Relaxed surfaces of SrPtIn (Pnma)

Miller indices refer to the conventional cell with roughly a = 7.6 Å, b = 4.6 Å, c = 8.5 Å. A slab's termination, or an adsorbate's site, needn't be the most stable one. Unless it was free, the lattice is the bulk crystal's, which may come from another functional.

A (101) slab (8 In, 8 Pt and 8 Sr atoms), relaxed in r2SCAN:
24
Lattice="4.5304 0 0 0 11.4279 0 0 0 25.0749" pbc="T T F"
Sr 3.398 10.749 7.628
Sr 1.133 5.373 7.936
Pt 1.133 8.493 8.087
In 3.398 2.748 8.48
Pt 1.133 1.261 9.115
In 3.398 7.654 9.233
Pt 3.398 5.027 10.146
In 1.133 10.127 10.205
In 1.133 3.491 10.867
Sr 3.398 1.005 11.375
Pt 3.398 9.227 11.644
Sr 1.133 6.98 11.695
Pt 1.133 2.201 13.431
Sr 3.398 4.448 13.379
Sr 1.133 10.423 13.7
In 3.398 7.937 14.208
In 3.398 1.3 14.87
Pt 1.133 6.401 14.929
In 1.133 3.774 15.842
Pt 3.398 10.167 15.96
In 1.133 8.68 16.595
Pt 3.398 2.935 16.988
Sr 3.398 6.055 17.139
Sr 1.133 0.678 17.447

A (210) slab (16 In, 16 Pt and 16 Sr atoms), relaxed in r2SCAN:
48
Lattice="8.514 0 0 0 11.841 0 0 0 25.9392" pbc="T T F"
Sr 2.692 3.154 7.946
Sr 1.565 9.075 7.946
Pt 1.124 0.534 8.101
Pt 3.133 6.455 8.101
In 0.519 5.784 8.48
In 3.738 11.704 8.48
In 7.851 2.534 8.697
In 4.92 8.455 8.697
Sr 5.768 5.2 9.115
Sr 7.003 11.12 9.115
Pt 5.253 1.948 9.493
Pt 7.518 7.868 9.493
Pt 0.998 3.948 10.576
Pt 3.259 9.868 10.576
Sr 1.523 0.734 11.006
Sr 2.734 6.655 11.006
In 3.689 3.324 11.335
In 0.568 9.244 11.335
In 4.838 0.145 11.631
In 7.933 6.065 11.631
Sr 6.97 2.753 12.11
Sr 5.801 8.674 12.11
Pt 5.249 5.406 12.385
Pt 7.522 11.327 12.385
Pt 3.265 1.527 13.554
Pt 0.992 7.448 13.554
Sr 1.544 4.18 13.83
Sr 2.713 10.101 13.83
In 0.581 0.868 14.308
In 3.676 6.789 14.308
In 4.825 3.61 14.605
In 7.946 9.53 14.605
Sr 5.78 0.279 14.934
Sr 6.99 6.199 14.934
Pt 7.516 2.986 15.363
Pt 5.255 8.906 15.363
Pt 3.261 4.986 16.446
Pt 0.996 10.906 16.446
Sr 2.746 1.734 16.824
Sr 1.511 7.654 16.824
In 0.663 4.399 17.243
In 3.594 10.32 17.243
In 7.995 1.15 17.459
In 4.776 7.07 17.459
Pt 5.381 0.479 17.839
Pt 7.39 6.399 17.839
Sr 5.822 3.779 17.994
Sr 6.949 9.7 17.994

A (100) slab (8 In, 8 Pt and 8 Sr atoms), relaxed in r2SCAN:
24
Lattice="4.5304 0 0 0 8.514 0 0 0 30.1824" pbc="T T F"
Sr 1.133 5.827 7.811
In 1.133 0.698 8.63
Pt 3.398 7.501 9.167
Pt 1.133 3.287 9.653
In 3.398 4.83 10.134
Sr 3.398 1.585 11.037
Sr 1.133 7.024 11.5
In 1.133 3.708 12.407
Pt 3.398 5.289 12.956
Pt 1.133 1.031 13.397
In 3.398 7.956 13.985
Sr 3.398 2.734 14.867
Sr 1.133 5.78 15.315
In 1.133 0.558 16.197
Pt 3.398 7.483 16.786
Pt 1.133 3.225 17.226
In 3.398 4.806 17.776
Sr 3.398 1.49 18.682
Sr 1.133 6.929 19.145
In 1.133 3.684 20.049
Pt 3.398 5.227 20.529
Pt 1.133 1.013 21.016
In 3.398 7.816 21.552
Sr 3.398 2.687 22.371

A (112) slab (16 In, 16 Pt and 16 Sr atoms), relaxed in r2SCAN:
48
Lattice="8.8675 0 0 -4.2383 11.5394 0 0 0 25.5465" pbc="T T F"
In 0.975 7.92 7.772
Sr 4.963 4.831 7.992
Pt 2.65 2.788 8.173
Pt -0.707 5.837 8.209
Sr 3.222 10.375 8.19
In 2.038 0.145 8.32
In 4.986 1.413 8.547
Sr -0.495 2.709 8.604
Sr -2.344 8.277 8.798
Pt 0.127 10.29 9.08
In 1.774 5.145 9.188
Pt 3.373 7.426 9.179
Pt 0.28 0.184 10.574
Pt 5.862 3.101 10.725
In -1.448 5.403 10.704
Sr 2.705 2.253 11.025
Sr 0.948 7.879 11.145
In 4.257 9.062 11.24
In -1.532 10.397 11.375
Sr 5.995 0.02 11.501
Sr 4.191 5.643 11.77
Pt 1.027 4.823 11.955
Pt -2.25 7.748 12.009
In -0.593 2.497 12.055
In 5.222 2.76 13.491
Pt 2.64 9.049 13.538
Pt 3.603 0.434 13.592
Sr -3.8 11.154 13.776
Sr -1.366 5.237 14.046
In 1.923 6.4 14.171
In 5.002 7.735 14.306
Sr -0.557 8.919 14.401
Sr 1.924 3.005 14.521
Pt 7.635 2.156 14.821
In 1.838 11.394 14.842
Pt 4.349 5.074 14.973
In 2.855 0.113 16.358
Pt -2.982 9.371 16.368
Pt 0.264 6.507 16.466
Sr 2.735 8.52 16.749
Sr 5.124 2.549 16.942
In -0.357 3.844 16.999
In 2.591 5.112 17.226
Pt 1.098 10.96 17.337
Pt 1.979 2.47 17.373
Sr 6.037 6.422 17.357
Sr 8.534 0.426 17.554
In -0.584 8.877 17.774
